Relaxed structures from a DFT study of interstitial H at the intrinsic stacking fault on (111) in GaAs (F-43m)

They can include metastable forms, forms that only their symmetry keeps from distorting, and reference structures, such as a clean host or a free molecule. Many lattices were held, and may come from another functional. Learned potentials proposed many of the starting structures, and made any amorphous part.

A periodic cell with the fault and a point defect at one site (96 As, 96 Ga and 1 H atoms, charge +1), relaxed in r2SCAN:
193
Lattice="12.0318 -6.9465 0 0 13.8931 0 0 0 26.2312" pbc="T T T"
H 0.037 0.011 1.297
As 6.017 -3.471 2.442
As 10.019 -3.465 2.441
As 4.018 0.008 2.441
As 8.021 0.002 2.441
As 2.014 3.481 2.441
As 6.015 3.475 2.442
As 10.027 3.466 2.44
As 4.011 6.949 2.441
As 0 6.95 2.443
As 8.013 6.954 2.44
As 2.005 10.414 2.441
As 0.003 0.004 2.834
Ga 8.018 -4.625 3.274
Ga 2.097 -1.207 3.342
Ga 6.024 -1.158 3.268
Ga 10.026 -1.146 3.268
Ga 4.015 2.321 3.275
Ga 8.015 2.313 3.268
Ga 0.001 2.424 3.339
Ga 9.938 5.74 3.332
Ga 2.007 5.801 3.268
Ga 6.009 5.788 3.268
Ga 0.001 9.26 3.274
Ga 4.018 9.26 3.268
As 8.02 -4.627 5.723
As 6.018 -1.156 5.721
As 10.027 -1.154 5.721
As 4.014 2.32 5.724
As 8.021 2.317 5.721
As 2.006 5.793 5.722
As 6.015 5.791 5.721
As 0.001 9.261 5.723
As 4.013 9.263 5.721
As 2.025 -1.166 5.776
As 0.001 2.339 5.775
As 10.011 5.782 5.769
Ga 8.023 -2.311 6.543
Ga 6.019 1.158 6.543
Ga 10.024 1.16 6.543
Ga 4.01 4.636 6.544
Ga 2.009 8.107 6.543
Ga 6.015 8.104 6.543
Ga 10.017 -5.78 6.557
Ga 4.034 -2.326 6.569
Ga 2.017 1.166 6.558
Ga 8.002 4.622 6.566
Ga 0.001 4.659 6.569
Ga 0.001 11.567 6.557
As 10.025 -5.787 9.003
As 4.019 -2.318 9.011
As 8.022 -2.314 8.993
As 2.008 1.161 9.004
As 6.017 1.159 8.993
As 10.026 1.159 8.993
As 0 4.641 9.011
As 4.011 4.633 8.994
As 8.015 4.629 9.009
As 2.006 8.106 8.993
As 6.016 8.105 8.993
As 0 11.577 9.003
Ga 6.023 -3.476 9.825
Ga 10.026 -3.469 9.821
Ga 0.001 0.001 9.82
Ga 4.015 0.002 9.821
Ga 8.022 0.001 9.817
Ga 2.008 3.478 9.821
Ga 6.011 3.472 9.824
Ga 10.025 3.472 9.821
Ga 4.011 6.949 9.817
Ga 8.018 6.948 9.821
Ga 0 6.955 9.825
Ga 2.008 10.418 9.821
As 6.019 -3.474 12.286
As 10.026 -3.472 12.283
As 0.001 0.001 12.283
As 4.012 0.001 12.283
As 8.021 0 12.28
As 2.006 3.475 12.284
As 6.013 3.473 12.285
As 10.026 3.473 12.283
As 4.01 6.948 12.281
As 8.021 6.948 12.283
As -0.001 6.951 12.286
As 2.005 10.42 12.283
Ga 10.026 -5.788 13.105
Ga 4.011 -2.316 13.102
Ga 8.021 -2.314 13.106
Ga 2.006 1.159 13.105
Ga 6.016 1.158 13.106
Ga 10.024 1.158 13.106
Ga -0.001 4.633 13.103
Ga 4.01 4.633 13.106
Ga 8.02 4.631 13.102
Ga 2.006 8.105 13.106
Ga 6.015 8.104 13.106
Ga 0 11.578 13.104
As 10.027 -5.787 15.57
As 4.011 -2.314 15.566
As 8.021 -2.313 15.571
As 2.007 1.16 15.57
As 6.018 1.16 15.57
As 10.026 1.158 15.571
As 0.001 4.632 15.567
As 4.012 4.634 15.571
As 8.023 4.633 15.567
As 2.006 8.105 15.571
As 6.016 8.106 15.571
As 0.001 11.579 15.57
Ga 6.015 -3.471 16.382
Ga 10.027 -3.471 16.383
Ga 0.001 0.002 16.383
Ga 4.013 0.001 16.382
Ga 8.022 0.001 16.386
Ga 2.007 3.476 16.382
Ga 6.019 3.476 16.382
Ga 10.027 3.474 16.382
Ga 0 6.946 16.382
Ga 4.011 6.948 16.386
Ga 8.021 6.948 16.383
Ga 2.007 10.421 16.382
As 6.011 -3.468 18.836
As 10.025 -3.469 18.837
As 0 0.002 18.838
As 4.013 0.002 18.837
As 8.021 0.002 18.841
As 2.007 3.477 18.837
As 6.022 3.478 18.836
As 10.025 3.473 18.837
As 0 6.942 18.836
As 4.011 6.948 18.841
As 8.019 6.949 18.837
As 2.006 10.419 18.837
Ga 8.016 -4.626 19.637
Ga 2.008 -1.157 19.642
Ga 0.001 2.32 19.642
Ga 4.017 2.321 19.636
Ga 10.025 5.79 19.642
Ga 0 9.257 19.637
Ga 6.017 -1.155 19.653
Ga 10.025 -1.155 19.654
Ga 8.022 2.316 19.653
Ga 2.007 5.792 19.654
Ga 6.015 5.791 19.653
Ga 4.011 9.263 19.653
As 8.001 -4.617 22.094
As 2.01 -1.158 22.102
As 6.018 -1.155 22.113
As 10.024 -1.154 22.114
As 0 2.324 22.102
As 4.031 2.33 22.093
As 8.02 2.315 22.113
As 2.007 5.793 22.114
As 6.013 5.792 22.113
As 10.021 5.788 22.102
As 0 9.241 22.094
As 4.01 9.262 22.113
Ga 10.005 -5.774 22.871
Ga 4.016 -2.316 22.921
Ga 8.022 -2.31 22.932
Ga 2.028 1.173 22.87
Ga 6.018 1.157 22.932
Ga 10.023 1.16 22.932
Ga 0 4.64 22.921
Ga 4.009 4.637 22.932
Ga 8.016 4.63 22.921
Ga 2.009 8.107 22.932
Ga 6.014 8.104 22.932
Ga 0 11.555 22.871
As 9.967 -5.752 25.344
As 2.063 1.194 25.342
As -0.001 11.514 25.344
As 4.025 -2.321 25.381
As 8.023 -2.313 25.393
As 6.014 1.158 25.393
As 10.025 1.162 25.393
As 4.008 4.634 25.393
As 8.006 4.625 25.381
As 0 4.651 25.382
As 2.006 8.11 25.393
As 6.017 8.105 25.392
Ga 12.03 -6.943 25.668
Ga 6.026 -3.477 26.22
Ga 10.041 -3.441 26.216
Ga 4.027 -0.024 26.216
Ga 8.021 0.003 26.217
Ga 1.991 3.505 26.216
Ga 6.005 3.47 26.22
Ga 9.994 3.474 26.215
Ga 4.01 6.95 26.217
Ga 8.003 6.922 26.215
Ga 0 6.963 26.221
Ga 2.038 10.422 26.216

A periodic cell with the fault and a point defect at one site (96 As, 96 Ga and 1 H atoms, charge +1), relaxed in r2SCAN:
193
Lattice="12.0318 -6.9465 0 0 13.8931 0 0 0 26.2312" pbc="T T T"
Ga 12.026 -6.94 0
Ga 6.019 -3.458 -0.001
Ga 10.018 -3.468 0
Ga 8.028 0.007 0
Ga 12.03 0.017 0
Ga 10.036 3.479 0.001
Ga 4.012 7.003 0.037
Ga 8.025 6.965 0
Ga 2.004 10.437 0
As 6.018 -3.465 2.449
As 10.027 -3.467 2.448
As 0.001 0.006 2.448
As 4.012 0.005 2.445
As 8.023 0.006 2.449
As 2.007 3.478 2.444
As 6.017 3.479 2.446
As 10.029 3.479 2.45
As 0 6.954 2.448
As 8.024 6.955 2.448
As 2.005 10.429 2.449
As 4.012 6.965 2.475
Ga 8.022 -4.624 3.269
Ga 2.006 -1.15 3.268
Ga 6.019 -1.151 3.267
Ga 10.028 -1.152 3.267
Ga 0 2.321 3.266
Ga 4.012 2.319 3.264
Ga 8.025 2.321 3.267
Ga 2.002 5.795 3.267
Ga 6.023 5.795 3.268
Ga 10.029 5.795 3.267
Ga 0.003 9.269 3.269
Ga 4.012 9.283 3.279
As 8.023 -4.628 5.719
As 2.008 -1.154 5.719
As 6.018 -1.155 5.718
As 10.029 -1.155 5.718
As 0.003 2.318 5.717
As 4.013 2.318 5.715
As 8.023 2.318 5.718
As 2.007 5.79 5.718
As 6.019 5.79 5.718
As 10.028 5.791 5.718
As 0.002 9.264 5.72
As 4.013 9.269 5.726
Ga 10.029 -5.787 6.534
Ga 4.013 -2.309 6.539
Ga 8.024 -2.313 6.534
Ga 2.008 1.161 6.534
Ga 6.018 1.16 6.534
Ga 10.029 1.16 6.534
Ga 0.002 4.633 6.535
Ga 4.014 4.632 6.533
Ga 8.025 4.633 6.536
Ga 2.007 8.106 6.534
Ga 6.019 8.106 6.535
Ga 0.002 11.58 6.534
As 10.03 -5.789 8.986
As 4.013 -2.315 8.989
As 8.024 -2.316 8.986
As 2.008 1.157 8.986
As 6.018 1.157 8.986
As 10.028 1.157 8.986
As 0.002 4.63 8.987
As 4.013 4.63 8.986
As 8.024 4.63 8.987
As 2.008 8.102 8.986
As 6.019 8.102 8.986
As 0.002 11.577 8.985
Ga 6.02 -3.475 9.803
Ga 10.029 -3.475 9.807
Ga 0.003 -0.001 9.805
Ga 4.013 0.001 9.809
Ga 8.024 -0.001 9.807
Ga 2.008 3.472 9.807
Ga 6.019 3.472 9.806
Ga 10.03 3.472 9.807
Ga 0.002 6.945 9.805
Ga 4.014 6.945 9.806
Ga 8.025 6.945 9.806
Ga 2.007 10.418 9.803
As 10.028 -3.477 12.274
As 4.013 -0.003 12.276
As 8.024 -0.003 12.274
As 2.008 3.47 12.274
As 6.018 3.47 12.273
As 10.029 3.47 12.275
As 0.001 6.942 12.273
As 4.013 6.943 12.274
As 8.024 6.943 12.273
As 2.004 10.415 12.27
As 6.021 10.415 12.269
As 0.002 13.89 12.273
Ga 8.023 -2.319 13.095
Ga 2.005 1.155 13.094
Ga 6.019 1.155 13.094
Ga 10.029 1.154 13.096
Ga 0.001 4.627 13.094
Ga 4.013 4.627 13.094
Ga 8.023 4.627 13.094
Ga 2.006 8.1 13.092
Ga 6.019 8.1 13.092
Ga 10.028 8.1 13.095
Ga 0.001 11.575 13.095
Ga 4.012 11.568 13.083
As 4.012 11.559 15.549
As 8.023 -2.319 15.565
As 2.006 1.154 15.564
As 6.019 1.154 15.564
As 10.029 1.154 15.566
As -0.001 4.628 15.563
As 4.012 4.628 15.565
As 8.025 4.627 15.563
As 2.004 8.1 15.562
As 6.02 8.101 15.562
As 10.027 8.1 15.566
As 0.001 11.574 15.565
Ga 4.012 -0.021 16.349
Ga 10.028 -3.477 16.38
Ga 8.025 -0.004 16.38
Ga 2.005 3.473 16.374
Ga 6.019 3.472 16.375
Ga 10.029 3.469 16.38
Ga 0.002 6.942 16.381
Ga 4.012 6.947 16.369
Ga 8.023 6.942 16.38
Ga 2.005 10.414 16.376
Ga 6.019 10.415 16.377
Ga 0 13.89 16.38
As 10.026 -3.477 18.839
As 4.011 -0.049 18.802
As 8.027 -0.004 18.839
As 1.996 3.473 18.838
As 6.024 3.471 18.839
As 10.027 3.469 18.839
As 0 6.94 18.841
As 8.022 6.94 18.84
As 12.027 6.942 18.839
As 4.011 6.961 18.83
As 2.002 10.412 18.835
As 6.02 10.413 18.836
Ga 4.009 2.276 19.535
Ga 6.029 -1.169 19.65
Ga 2.021 5.796 19.634
Ga 6.002 5.795 19.633
Ga 1.993 12.723 19.649
Ga 12.025 -4.639 19.655
Ga 10.029 -1.165 19.66
Ga 8.028 2.308 19.655
Ga 10.025 5.782 19.659
Ga -0.001 9.257 19.653
Ga 4.011 9.273 19.659
Ga 8.023 9.257 19.653
As 4.007 1.952 21.986
As 8.043 -4.62 22.112
As 12.025 -4.625 22.115
As 6.032 -1.197 22.112
As 10.031 -1.155 22.118
As 8.029 2.322 22.115
As 12.008 2.325 22.112
As 1.95 5.847 22.106
As 6.072 5.844 22.105
As 10.021 5.793 22.118
As 4.011 9.27 22.118
As 1.986 12.689 22.111
H 3.974 3.411 22.468
Ga 8.042 -2.323 22.95
Ga 12.017 -2.321 22.969
Ga 1.917 1.079 22.967
Ga 6.103 1.088 22.97
Ga 10.027 1.154 22.952
Ga 8.038 4.626 22.969
Ga 12.008 4.621 22.951
Ga 10.025 8.102 22.951
Ga 1.983 8.165 22.954
Ga 6.038 8.163 22.953
Ga 4.011 11.576 22.952
Ga 4.012 5.148 23.129
As 10.028 -5.779 25.402
As 4.011 -2.309 25.402
As 8.021 -2.305 25.402
As 12.019 -2.299 25.411
As 2.006 1.162 25.407
As 6.016 1.164 25.41
As 10.026 1.167 25.403
As 8.035 4.647 25.412
As 2.002 8.122 25.407
As 6.021 8.122 25.406
As 0 11.588 25.403
As 4.011 4.66 25.481
Ga 4.011 0 26.227
Ga 1.974 3.478 26.226
Ga 6.049 3.48 26.227

A periodic cell with the fault and a point defect at one site (96 As, 96 Ga and 1 H atoms, charge +1), relaxed in r2SCAN:
193
Lattice="12.0318 -6.9465 0 0 13.8931 0 0 0 26.2312" pbc="T T T"
As 6.021 -3.47 2.433
As 10.03 -3.468 2.43
As 0.005 0.003 2.431
As 4.018 0.003 2.432
As 8.026 0.003 2.434
As 2.011 3.479 2.432
As 6.034 3.484 2.417
As 10.034 3.475 2.429
As 0.005 6.951 2.434
As 4.015 6.95 2.433
As 8.026 6.953 2.429
As 2.012 10.421 2.43
Ga 8.028 -4.626 3.245
Ga 2.01 -1.157 3.238
Ga 6.023 -1.156 3.246
Ga 10.032 -1.154 3.246
Ga 0.003 2.32 3.239
Ga 4.032 2.328 3.215
Ga 8.03 2.319 3.241
Ga 2.01 5.794 3.247
Ga 6.023 5.795 3.242
Ga 10.03 5.791 3.234
Ga 0.007 9.266 3.245
Ga 4.017 9.265 3.246
As 8.03 -4.626 5.707
As 2.015 -1.163 5.705
As 6.027 -1.158 5.708
As 10.033 -1.154 5.706
As 0 2.326 5.705
As 4.055 2.341 5.671
As 8.035 2.319 5.702
As 2.01 5.798 5.708
As 6.026 5.798 5.702
As 10.019 5.784 5.696
As 0.01 9.267 5.707
As 4.017 9.265 5.706
Ga 2.041 1.178 6.406
Ga 4.025 -2.316 6.523
Ga 8.033 -2.313 6.529
Ga 6.038 1.156 6.516
Ga 10.036 1.161 6.521
Ga 0.007 4.643 6.523
Ga 8.017 4.628 6.527
Ga 12.023 4.641 6.499
Ga 4.02 4.65 6.516
Ga 2.014 8.113 6.529
Ga 6.024 8.11 6.521
Ga 10.031 8.091 6.499
As 2.33 1.344 8.856
As 8.027 -2.32 8.987
As 12.025 -2.311 8.982
As 10.036 1.134 8.978
As 6.071 1.167 8.976
As 8.021 4.63 8.986
As 12.017 4.556 8.969
As 4.047 4.673 8.976
As 2.004 8.111 8.987
As 6.001 8.123 8.978
As 9.954 8.128 8.969
As 4.012 11.568 8.982
H 1.071 0.617 9.357
Ga 6.023 -3.47 9.824
Ga 10.027 -3.457 9.847
Ga 4.131 -0.038 9.834
Ga 8.048 -0.013 9.821
Ga 9.994 3.426 9.824
Ga 6.024 3.478 9.824
Ga 2.034 3.594 9.834
Ga 0.007 6.95 9.824
Ga 7.964 6.941 9.824
Ga 4.013 6.975 9.821
Ga 2.02 10.412 9.847
Ga 11.586 6.689 9.997
As 10.021 -3.475 12.301
As 4.018 -0.01 12.284
As 8.016 -0.006 12.284
As 12.026 0 12.286
As 2 3.485 12.284
As 6.012 3.471 12.284
As 10.013 3.46 12.288
As 4.003 6.946 12.284
As 8.002 6.942 12.288
As 2.001 10.416 12.301
As 6.013 10.415 12.286
As 11.995 6.925 12.36
Ga 8.01 -2.316 13.122
Ga 12.022 -2.31 13.124
Ga 10.017 1.146 13.121
Ga 2.021 1.167 13.087
Ga 6.019 1.16 13.119
Ga 4.014 4.633 13.119
Ga 8.013 4.627 13.122
Ga 12.017 4.588 13.148
Ga 1.999 8.095 13.122
Ga 6.001 8.103 13.121
Ga 9.982 8.113 13.148
Ga 4.01 11.567 13.124
As 8.015 -2.315 15.582
As 12.026 -2.316 15.583
As 1.996 1.154 15.555
As 6.012 1.158 15.579
As 10.02 1.154 15.582
As 4.007 4.63 15.579
As 8.017 4.63 15.582
As 12.025 4.619 15.6
As 2 8.101 15.582
As 6.008 8.104 15.582
As 10.011 8.107 15.6
As 4.006 11.576 15.582
Ga 10.02 -3.467 16.409
Ga 4.005 0.001 16.392
Ga 8.016 -0.001 16.403
Ga 12.027 0 16.404
Ga 2.001 3.47 16.393
Ga 6.012 3.473 16.401
Ga 10.015 3.466 16.41
Ga 4.006 6.945 16.403
Ga 8.007 6.944 16.41
Ga 12.025 6.944 16.396
Ga 2.006 10.414 16.408
Ga 6.012 10.419 16.404
As -0.001 0.002 18.847
As 4.005 0.003 18.844
As 2.003 3.471 18.844
As 10.023 -3.47 18.857
As 8.017 0.001 18.853
As 12.028 0.001 18.853
As 6.012 3.474 18.851
As 10.021 3.472 18.857
As 4.007 6.946 18.853
As 8.015 6.947 18.857
As 2.004 10.419 18.856
As 6.012 10.421 18.853
Ga 8.018 -4.629 19.67
Ga 12.03 -4.63 19.666
Ga 2.004 -1.156 19.666
Ga 6.011 -1.156 19.665
Ga 10.023 -1.154 19.671
Ga 4.008 2.317 19.666
Ga 8.016 2.316 19.671
Ga 12.03 2.316 19.67
Ga 2.002 5.788 19.665
Ga 6.011 5.788 19.671
Ga 10.025 5.791 19.665
Ga 4.009 9.262 19.671
As 8.021 -4.628 22.123
As 2.006 -1.155 22.12
As 6.014 -1.155 22.119
As 10.025 -1.155 22.124
As 0 2.318 22.12
As 4.01 2.318 22.12
As 8.02 2.317 22.124
As 2.004 5.79 22.119
As 6.014 5.791 22.123
As 10.028 5.793 22.118
As 0 9.264 22.123
As 4.01 9.264 22.123
Ga 10.028 -5.786 22.935
Ga 4.011 -2.313 22.935
Ga 8.02 -2.312 22.936
Ga 2.006 1.161 22.936
Ga 6.015 1.16 22.936
Ga 10.027 1.161 22.938
Ga 0 4.634 22.935
Ga 4.009 4.633 22.936
Ga 8.023 4.635 22.932
Ga 2.005 8.105 22.936
Ga 6.016 8.107 22.937
Ga 0.001 11.581 22.934
As 10.03 -5.785 25.391
As 4.014 -2.313 25.391
As 8.023 -2.312 25.392
As 2.008 1.162 25.392
As 6.018 1.16 25.392
As 10.029 1.16 25.393
As 0.002 4.635 25.391
As 4.012 4.635 25.392
As 8.028 4.637 25.386
As 2.007 8.106 25.392
As 6.018 8.108 25.393
As 0.004 11.581 25.39
Ga 6.019 -3.47 26.206
Ga 10.029 -3.469 26.203
Ga 0.004 0.004 26.202
Ga 4.014 0.002 26.205
Ga 8.024 0.003 26.206
Ga 2.007 3.478 26.205
Ga 6.024 3.48 26.193
Ga 10.031 3.477 26.202
Ga 4.013 6.95 26.206
Ga 0.003 6.95 26.206
Ga 8.025 6.951 26.202
Ga 2.009 10.423 26.203

A periodic cell with the fault and a point defect at one site (96 As, 96 Ga and 1 H atoms, charge +1), relaxed in r2SCAN:
193
Lattice="12.0318 -6.9465 0 0 13.8931 0 0 0 26.2312" pbc="T T T"
As 10.005 -3.461 2.41
As 4.015 -0.002 2.419
As 8.023 0.001 2.432
As 12.029 0.001 2.431
As 2.005 3.479 2.419
As 6.037 3.486 2.41
As 10.026 3.471 2.431
As 4.012 6.948 2.431
As 8.019 6.948 2.431
As 12.026 6.944 2.42
As 2.005 10.396 2.41
As 6.015 10.418 2.431
Ga 12.008 -4.617 3.187
Ga 6.02 -1.16 3.239
Ga 4.034 2.329 3.187
Ga 8.023 2.313 3.25
Ga 12.028 2.315 3.249
Ga 2.005 5.795 3.239
Ga 6.014 5.792 3.25
Ga 10.021 5.786 3.239
Ga 4.013 9.262 3.25
Ga 8.018 9.26 3.249
Ga 2.005 12.709 3.188
Ga 10.028 -1.155 3.25
As 11.972 -4.599 5.66
As 6.03 -1.168 5.7
As 10.028 -1.16 5.711
As 4.069 2.349 5.659
As 8.018 2.312 5.711
As 12.029 2.316 5.71
As 2.004 5.805 5.7
As 6.012 5.787 5.711
As 10.009 5.778 5.7
As 4.01 9.263 5.71
As 8.021 9.259 5.71
As 2.004 12.667 5.661
Ga 2.005 1.157 5.978
Ga 4.042 -2.318 6.533
Ga 8.032 -2.324 6.54
Ga 6.033 1.13 6.534
Ga 10.025 1.156 6.534
Ga 8.007 4.623 6.54
Ga 11.998 4.628 6.533
Ga 0.014 4.658 6.534
Ga 3.995 4.659 6.534
Ga 2.003 8.117 6.539
Ga 6.014 8.104 6.534
Ga 10.007 8.076 6.533
H 2.015 1.184 7.838
As 10.016 -5.784 8.988
As 8.02 -2.317 8.992
As 12.023 -2.313 8.989
As 6.023 1.163 8.989
As 10.026 1.157 8.987
As 4.017 4.633 8.989
As 8.019 4.629 8.992
As 2.004 8.103 8.992
As 6.015 8.104 8.987
As 0 11.566 8.988
As 4.008 11.566 8.988
As 2.005 1.158 9.372
Ga 10.021 -3.471 9.83
Ga 8.029 -0.003 9.821
Ga 12.028 0.006 9.822
Ga 6.019 3.475 9.831
Ga 10.02 3.466 9.821
Ga 8.012 6.944 9.821
Ga 4.012 6.953 9.821
Ga 2.004 10.413 9.83
Ga 6.02 10.413 9.822
Ga 4.1 -0.053 9.886
Ga 2.004 3.575 9.891
Ga 11.941 6.895 9.884
As 6.017 -3.474 12.285
As 10.027 -3.473 12.291
As 4.028 -0.01 12.333
As 8.023 0 12.284
As 2.005 3.495 12.336
As 6.014 3.473 12.292
As 10.025 3.472 12.284
As -0.001 6.949 12.285
As 4.012 6.949 12.284
As 8.019 6.946 12.284
As 12.015 6.938 12.331
As 2.005 10.421 12.291
Ga 8.02 -2.314 13.115
Ga 12.018 -2.302 13.135
Ga 2.005 1.159 13.128
Ga 6.033 1.163 13.135
Ga 10.026 1.159 13.114
Ga 4.024 4.644 13.136
Ga 8.022 4.632 13.115
Ga 12.027 4.615 13.133
Ga 2.005 8.103 13.115
Ga 6.016 8.105 13.113
Ga 10.009 8.11 13.133
Ga 4.014 11.561 13.134
As 10.024 -5.783 15.59
As 8.022 -2.312 15.578
As 12.028 -2.31 15.592
As 2.007 1.16 15.586
As 6.023 1.163 15.591
As 10.029 1.16 15.576
As 4.018 4.637 15.592
As 8.025 4.635 15.578
As 2.008 8.105 15.578
As 6.018 8.107 15.576
As 0.002 11.575 15.59
As 4.012 11.574 15.591
Ga 6.021 -3.473 16.401
Ga 10.024 -3.468 16.406
Ga 0 0.001 16.399
Ga 4.016 0.001 16.401
Ga 8.028 0.002 16.402
Ga 2.008 3.48 16.4
Ga 6.024 3.479 16.406
Ga 10.026 3.473 16.401
Ga 8.02 6.949 16.401
Ga 0.002 6.954 16.401
Ga 4.014 6.954 16.402
Ga 2.008 10.417 16.406
As 0.003 0.004 18.85
As 6.02 -3.471 18.851
As 10.028 -3.469 18.855
As 4.013 0.004 18.851
As 8.025 0.003 18.852
As 2.008 3.477 18.85
As 6.021 3.478 18.855
As 10.028 3.476 18.851
As 0.002 6.952 18.851
As 4.014 6.952 18.851
As 8.023 6.95 18.851
As 2.008 10.422 18.855
Ga 8.023 -4.628 19.667
Ga 2.008 -1.154 19.664
Ga 6.019 -1.155 19.662
Ga 10.03 -1.153 19.667
Ga 0.003 2.319 19.664
Ga 4.014 2.32 19.664
Ga 8.025 2.319 19.667
Ga 2.008 5.793 19.662
Ga 6.019 5.794 19.667
Ga 10.029 5.793 19.661
Ga 0.002 9.266 19.667
Ga 4.015 9.266 19.667
As 8.023 -4.627 22.121
As 2.008 -1.154 22.119
As 6.017 -1.154 22.116
As 10.028 -1.153 22.12
As 0.002 2.319 22.119
As 4.013 2.319 22.119
As 8.025 2.319 22.12
As 2.007 5.79 22.115
As 6.019 5.793 22.12
As 10.031 5.793 22.115
As 0.002 9.265 22.12
As 4.013 9.264 22.12
Ga 10.028 -5.785 22.93
Ga 4.014 -2.313 22.929
Ga 8.021 -2.31 22.928
Ga 2.008 1.161 22.93
Ga 6.019 1.161 22.929
Ga 10.029 1.161 22.934
Ga 0.002 4.635 22.929
Ga 4.014 4.636 22.929
Ga 8.027 4.636 22.928
Ga 2.008 8.105 22.928
Ga 6.018 8.108 22.934
Ga 0.002 11.581 22.929
As 10.025 -5.786 25.386
As 4.012 -2.316 25.386
As 8.016 -2.31 25.384
As 2.006 1.16 25.387
As 6.019 1.16 25.386
As 10.027 1.16 25.391
As -0.001 4.635 25.386
As 4.013 4.635 25.386
As 8.029 4.637 25.384
As 2.006 8.099 25.384
As 6.017 8.107 25.391
As 0 11.578 25.386
Ga 6.016 -3.472 26.202
Ga 10.021 -3.467 26.185
Ga -0.001 0.001 26.191
Ga 4.014 0.001 26.19
Ga 8.023 0.003 26.203
Ga 2.006 3.478 26.191
Ga 6.024 3.479 26.185
Ga 10.028 3.474 26.203
Ga 0 6.949 26.202
Ga 4.013 6.949 26.203
Ga 8.021 6.95 26.203
Ga 2.006 10.415 26.185
